Relaxed surfaces of Sc2Mg4Co (I4/mmm)

Miller indices refer to the conventional cell with roughly a = 3.2 Å, c = 28.2 Å. A slab's termination, or an adsorbate's site, needn't be the most stable one. Unless it was free, the lattice is the bulk crystal's, which may come from another functional.

A (001) slab (2 Co, 8 Mg and 4 Sc atoms), relaxed in r2SCAN:
14
Lattice="3.2336 0 0 0 3.2336 0 0 0 40.623" pbc="T T F"
Mg 1.617 1.617 7.559
Mg 0 0 9.594
Sc 1.617 1.617 11.862
Co 0 0 13.355
Sc 1.617 1.617 14.858
Mg 0 0 17.172
Mg 1.617 1.617 19.263
Mg 0 0 21.36
Mg 1.617 1.617 23.451
Sc 0 0 25.765
Co 1.617 1.617 27.268
Sc 0 0 28.761
Mg 1.617 1.617 31.029
Mg 0 0 33.064

A (107) slab (10 Co, 40 Mg and 20 Sc atoms), relaxed in r2SCAN with the first 14 atoms held:
70
Lattice="3.2336 0 0 0 35.8668 0 0 0 25.552" pbc="T T F"
Sc 0 13.993 12.467
Sc 1.617 31.926 12.467
Mg 1.617 1.52 12.741
Mg 1.617 16.811 12.675
Mg 0 19.454 12.741
Mg 0 34.745 12.675
Mg 0 4.169 12.811
Co 1.617 11.811 12.776
Mg 1.617 22.102 12.811
Co 0 29.745 12.776
Mg 1.617 6.811 12.877
Mg 0 24.745 12.877
Sc 0 9.63 13.085
Sc 1.617 27.563 13.085
Sc 0 17.712 7.323
Sc 1.617 35.645 7.323
Mg 0 2.752 7.466
Mg 1.617 20.685 7.466
Mg 1.617 5.549 7.597
Mg 0 8.286 7.647
Mg 0 23.482 7.597
Mg 1.617 26.219 7.647
Mg 1.617 11.009 7.754
Mg 0 28.942 7.754
Sc 0 13.99 8
Sc 1.617 31.923 8
Co 1.617 16.037 8.263
Co 0 33.971 8.263
Mg 0 0.842 9.973
Mg 1.617 18.775 9.973
Mg 1.617 3.532 10.151
Mg 0 6.219 10.238
Sc 0 16.065 10.175
Mg 0 21.466 10.151
Mg 1.617 24.152 10.238
Sc 1.617 33.998 10.175
Mg 1.617 8.893 10.295
Co 1.617 13.859 10.28
Mg 0 26.827 10.295
Co 0 31.793 10.28
Sc 0 11.724 10.502
Sc 1.617 29.657 10.502
Sc 0 11.899 15.05
Sc 1.617 29.832 15.05
Co 1.617 9.763 15.272
Mg 1.617 14.729 15.257
Mg 0 17.404 15.314
Co 0 27.697 15.272
Mg 0 32.663 15.257
Mg 1.617 35.337 15.314
Mg 0 2.157 15.401
Sc 0 7.558 15.377
Mg 1.617 20.09 15.401
Sc 1.617 25.491 15.377
Mg 1.617 4.847 15.579
Mg 0 22.781 15.579
Co 1.617 7.585 17.289
Co 0 25.519 17.289
Sc 0 9.633 17.552
Sc 1.617 27.566 17.552
Mg 1.617 12.614 17.798
Mg 0 30.547 17.798
Mg 0 15.337 17.905
Mg 1.617 33.27 17.905
Mg 0 0.14 17.955
Mg 1.617 18.074 17.955
Mg 1.617 2.937 18.086
Mg 0 20.871 18.086
Sc 0 5.91 18.229
Sc 1.617 23.844 18.229
